Relaxed structures: C2/m NbSb2(10-1) on Pm-3m ZrIr3(111)

3 cells of NbSb2(10-1) on 4 of ZrIr3(111), with [101] along [1-21]; the film is strained by +2.2% and +1.6% in the plane and −1.0% along its normal. The learned potential PET-MAD placed the film on the substrate, for up to three pairs of terminations. DFT then relaxed up to 6 Å on each side of the interface, with the rest of the substrate held and the rest of the film rigid, and the same atoms of each slab alone.

The interface (72 Ir, 18 Nb, 36 Sb and 24 Zr atoms), relaxed in r2SCAN+rVV10:
150
Lattice="0 9.6577 0 -11.1517 0 0 0 0 38.4" pbc="T T F"
Ir -11.149 1.609 7.241
Zr -8.359 1.608 7.237
Ir -5.573 1.609 7.241
Zr -2.784 1.608 7.237
Ir -9.76 4.019 7.241
Ir -6.971 4.023 7.24
Ir -4.184 4.019 7.241
Ir -1.395 4.023 7.24
Zr -11.147 6.437 7.237
Ir -8.361 6.438 7.241
Zr -5.572 6.437 7.237
Ir -2.785 6.438 7.241
Ir -6.972 8.848 7.241
Ir -1.396 8.848 7.241
Ir -9.759 8.852 7.24
Ir -4.183 8.852 7.24
Zr -5.581 3.222 9.437
Zr -0.005 3.222 9.437
Zr -8.368 8.051 9.437
Zr -2.792 8.051 9.437
Ir -9.753 0.811 9.452
Ir -6.973 0.807 9.452
Ir -4.177 0.811 9.452
Ir -1.397 0.807 9.452
Ir -8.364 3.213 9.452
Ir -2.789 3.213 9.452
Ir -9.761 5.636 9.452
Ir -6.965 5.639 9.452
Ir -4.185 5.636 9.452
Ir -1.389 5.639 9.452
Ir -5.577 8.042 9.452
Ir -0.001 8.042 9.452
Ir -8.364 0 11.733
Zr -5.576 0 11.733
Ir -2.788 0 11.733
Zr 0 0 11.733
Ir -9.758 2.414 11.733
Ir -6.97 2.414 11.733
Ir -4.182 2.414 11.733
Ir -1.394 2.414 11.733
Zr -8.364 4.829 11.733
Ir -5.576 4.829 11.733
Zr -2.788 4.829 11.733
Ir 0 4.829 11.733
Ir -9.758 7.243 11.733
Ir -6.97 7.243 11.733
Ir -4.182 7.243 11.733
Ir -1.394 7.243 11.733
Ir -11.146 1.605 13.998
Zr -8.359 1.614 14.001
Ir -5.575 1.616 14.026
Zr -2.788 1.604 13.991
Ir -9.751 4.02 14.006
Ir -6.96 4.021 14.036
Ir -4.191 4.013 14.024
Ir -1.395 4.011 13.988
Zr -11.15 6.428 13.986
Ir -8.356 6.438 14.029
Zr -5.577 6.436 14.013
Ir -2.794 6.432 14.014
Ir -9.747 8.843 14.006
Ir -4.186 8.849 14.012
Ir -1.395 8.838 13.992
Ir -6.973 8.854 14.031
Zr 0.001 3.212 16.249
Ir -1.42 5.593 16.245
Ir -0.003 8.054 16.238
Ir -9.757 0.81 16.274
Ir -6.987 0.815 16.302
Ir -4.174 0.802 16.278
Ir -1.383 0.795 16.255
Ir -8.36 3.236 16.321
Ir -2.786 3.228 16.28
Ir -9.732 5.613 16.263
Ir -6.978 5.631 16.33
Ir -4.165 5.615 16.305
Zr -8.354 8.059 16.345
Ir -5.574 8.058 16.31
Zr -2.787 8.051 16.271
Zr -5.58 3.22 16.362
Zr -11.139 0.003 18.43
Ir -11.145 4.799 18.431
Ir -1.381 7.169 18.418
Ir -2.792 0.037 18.547
Zr -5.584 0.109 18.451
Ir -9.776 2.419 18.52
Ir -1.375 2.416 18.51
Zr -2.773 4.811 18.538
Ir -9.869 7.138 18.46
Ir -4.139 7.198 18.507
Ir -8.363 0.104 18.62
Ir -4.087 2.379 18.583
Ir -5.556 4.83 18.558
Zr -8.353 4.851 18.557
Ir -6.941 7.201 18.645
Ir -7.017 2.427 18.815
Sb -8.817 8.126 20.541
Sb -1.601 8.465 20.603
Sb -5.27 8.065 20.665
Sb -5.324 2.889 20.787
Sb -8.866 2.732 20.929
Sb -1.54 2.685 21.049
Nb -7.038 0.628 21.535
Nb -3.549 0.687 21.508
Nb -10.724 0.711 21.633
Nb -10.82 7.279 22.327
Nb -3.335 7.248 22.411
Nb -7.101 7.226 22.467
Sb -8.957 5.055 22.695
Sb -5.228 5.069 22.74
Sb -1.487 5.056 22.685
Sb -8.924 9.161 23.577
Sb -5.225 9.151 23.601
Sb -1.528 9.185 23.584
Sb -10.806 2.167 24.204
Sb -7.085 2.163 24.19
Sb -3.382 2.165 24.187
Sb -10.807 6.202 24.951
Sb -7.093 6.152 25.03
Sb -3.36 6.168 24.997
Nb -8.957 4.044 25.47
Nb -5.225 4.035 25.488
Nb -1.506 4.047 25.46
Nb -8.947 0.935 26.15
Nb -5.23 0.935 26.15
Nb -1.512 0.935 26.15
Sb -10.805 8.473 26.703
Sb -7.088 8.473 26.703
Sb -3.371 8.473 26.703
Sb -10.807 2.756 27.414
Sb -7.089 2.756 27.414
Sb -3.372 2.756 27.414
Sb -8.946 5.565 28.023
Sb -5.229 5.565 28.023
Sb -1.512 5.565 28.023
Sb -8.942 9.594 29.02
Sb -5.225 9.594 29.02
Sb -1.508 9.594 29.02
Nb -10.805 7.341 29.316
Nb -7.087 7.341 29.316
Nb -3.37 7.341 29.316
Nb -10.808 4.26 29.837
Nb -7.09 4.26 29.837
Nb -3.373 4.26 29.837
Sb -8.943 2.318 30.709
Sb -5.225 2.318 30.709
Sb -1.508 2.318 30.709
Sb -8.944 6.119 31.215
Sb -5.226 6.119 31.215
Sb -1.509 6.119 31.215

The strained slab of C2/m NbSb2(10-1) alone (18 Nb and 36 Sb atoms), relaxed in r2SCAN+rVV10:
54
Lattice="0 9.6577 0 -11.1517 0 0 0 0 24" pbc="T T F"
Sb -8.921 8.455 6.624
Sb -5.204 8.455 6.624
Sb -1.487 8.455 6.624
Sb -8.921 2.64 7.142
Sb -5.204 2.64 7.142
Sb -1.487 2.64 7.142
Nb -10.781 0.673 7.901
Nb -7.063 0.673 7.901
Nb -3.346 0.673 7.901
Nb -10.78 7.234 8.463
Nb -7.063 7.234 8.463
Nb -3.346 7.234 8.463
Sb -8.922 5.001 8.817
Sb -5.204 5.001 8.817
Sb -1.487 5.001 8.817
Sb -8.922 9.079 9.77
Sb -5.205 9.079 9.77
Sb -1.487 9.079 9.77
Sb -10.781 2.144 10.398
Sb -7.064 2.144 10.398
Sb -3.346 2.144 10.398
Sb -10.78 6.187 11.117
Sb -7.063 6.187 11.117
Sb -3.346 6.187 11.117
Nb -8.922 4.055 11.629
Nb -5.205 4.055 11.629
Nb -1.487 4.055 11.629
Nb -8.922 0.92 12.321
Nb -5.204 0.92 12.321
Nb -1.487 0.92 12.321
Sb -10.78 8.458 12.874
Sb -7.062 8.458 12.874
Sb -3.345 8.458 12.874
Sb -10.781 2.741 13.585
Sb -7.064 2.741 13.585
Sb -3.347 2.741 13.585
Sb -8.921 5.55 14.194
Sb -5.204 5.55 14.194
Sb -1.487 5.55 14.194
Sb -8.917 9.579 15.191
Sb -5.2 9.579 15.191
Sb -1.483 9.579 15.191
Nb -10.779 7.327 15.486
Nb -7.062 7.327 15.486
Nb -3.345 7.327 15.486
Nb -10.782 4.245 16.007
Nb -7.065 4.245 16.007
Nb -3.348 4.245 16.007
Sb -8.917 2.303 16.879
Sb -5.2 2.303 16.879
Sb -1.483 2.303 16.879
Sb -8.918 6.104 17.386
Sb -5.201 6.104 17.386
Sb -1.484 6.104 17.386
